Relaxed crystal structures

Sr3ReN4 (Fmm2), relaxed in r2SCAN:
{"group": "Fmm2", "cell": {"a": 7.928, "b": 10.077, "c": 6.856}, "sites": [["Sr", "4a", 0, 0, 0], ["Sr", "8b", 0.25, 0.25, 0.1658], ["Re", "4a", 0, 0, 0.5117], ["N", "8c", 0, 0.1648, 0.3823], ["N", "8d", 0.1827, 0, 0.6729]]}

SrScN2 (R-3m), relaxed in r2SCAN:
{"group": "R-3m", "cell": {"a": 3.398, "c": 17.419}, "sites": [["Sr", "3a", 0, 0, 0], ["Sc", "3b", 0, 0, 0.5], ["N", "6c", 0, 0, 0.2339]]}

LiSrN2 (Amm2), relaxed in r2SCAN:
{"group": "Amm2", "cell": {"a": 3.661, "b": 4.564, "c": 6.332}, "sites": [["Sr", "2a", 0, 0, 0], ["Li", "2b", 0.5, 0, 0.5967], ["N", "4e", 0.5, 0.15, 0.2948]]}

SrLaN3 (P4/mmm), relaxed in r2SCAN:
{"group": "P4/mmm", "cell": {"a": 3.684, "c": 6.298}, "sites": [["La", "1a", 0, 0, 0], ["Sr", "1d", 0.5, 0.5, 0.5], ["N", "1c", 0.5, 0.5, 0], ["N", "2g", 0, 0, 0.3995]]}

SrSnN (P4/nmm), relaxed in PBEsol:
{"group": "P4/nmm", "origin": 2, "cell": {"a": 3.964, "c": 7.876}, "sites": [["Sr", "2c", 0.25, 0.25, 0.6496], ["Sn", "2c", 0.25, 0.25, 0.075], ["N", "2c", 0.25, 0.25, 0.3355]]}

SrTaN2 (P63/mmc), relaxed in r2SCAN:
{"group": "P6_3/mmc", "cell": {"a": 3.166, "c": 12.079}, "sites": [["Sr", "2a", 0, 0, 0], ["Ta", "2d", "1/3", "2/3", 0.75], ["N", "4f", "1/3", "2/3", 0.1472]]}

SrPdN (P42/mmc), relaxed in r2SCAN:
{"group": "P4_2/mmc", "cell": {"a": 3.868, "c": 7.514}, "sites": [["Sr", "2e", 0, 0, 0.25], ["Pd", "2b", 0.5, 0.5, 0], ["N", "2c", 0, 0.5, 0]]}

SrPdN (P42/mmc), relaxed in PBEsol:
{"group": "P4_2/mmc", "cell": {"a": 3.832, "c": 7.446}, "sites": [["Sr", "2e", 0, 0, 0.25], ["Pd", "2b", 0.5, 0.5, 0], ["N", "2c", 0, 0.5, 0]]}

SrTaN2 (P63/mmc), relaxed in r2SCAN:
{"group": "P6_3/mmc", "cell": {"a": 3.209, "c": 11.761}, "sites": [["Ta", "2a", 0, 0, 0], ["Sr", "2d", "1/3", "2/3", 0.75], ["N", "4f", "1/3", "2/3", 0.0977]]}

SrPaN2 (R-3m), relaxed in r2SCAN:
{"group": "R-3m", "cell": {"a": 3.6, "c": 17.888}, "sites": [["Sr", "3a", 0, 0, 0], ["Pa", "3b", 0, 0, 0.5], ["N", "6c", 0, 0, 0.2314]]}

SrPaN2 (P63/mmc), relaxed in PBEsol:
{"group": "P6_3/mmc", "cell": {"a": 3.586, "c": 11.773}, "sites": [["Pa", "2a", 0, 0, 0], ["Sr", "2d", "1/3", "2/3", 0.75], ["N", "4f", "1/3", "2/3", 0.0946]]}

SrTaN2 (P21/m), relaxed in r2SCAN:
{"group": "P2_1/m", "cell": {"a": 3.721, "b": 4.166, "c": 7.996, "beta": 95.09}, "sites": [["Sr", "2e", 0.2191, 0.25, 0.8466], ["Ta", "2e", 0.2787, 0.25, 0.4138], ["N", "2e", 0.2795, 0.25, 0.1753], ["N", "2e", 0.7975, 0.25, 0.5462]]}

SrMo2N2 (R-3m), relaxed in PBEsol:
{"group": "R-3m", "cell": {"a": 3.067, "c": 24.043}, "sites": [["Sr", "3a", 0, 0, 0], ["Mo", "6c", 0, 0, 0.2137], ["N", "6c", 0, 0, 0.4079]]}

SrMo2N2 (P-3m1), relaxed in PBEsol:
{"group": "P-3m1", "cell": {"a": 3.024, "c": 8.165}, "sites": [["Sr", "1a", 0, 0, 0], ["Mo", "2d", "1/3", "2/3", 0.6421], ["N", "2d", "1/3", "2/3", 0.2201]]}

SrTa2N2 (P-3m1), relaxed in r2SCAN:
{"group": "P-3m1", "cell": {"a": 3.171, "c": 8.317}, "sites": [["Sr", "1a", 0, 0, 0], ["Ta", "2d", "1/3", "2/3", 0.6509], ["N", "2d", "1/3", "2/3", 0.221]]}
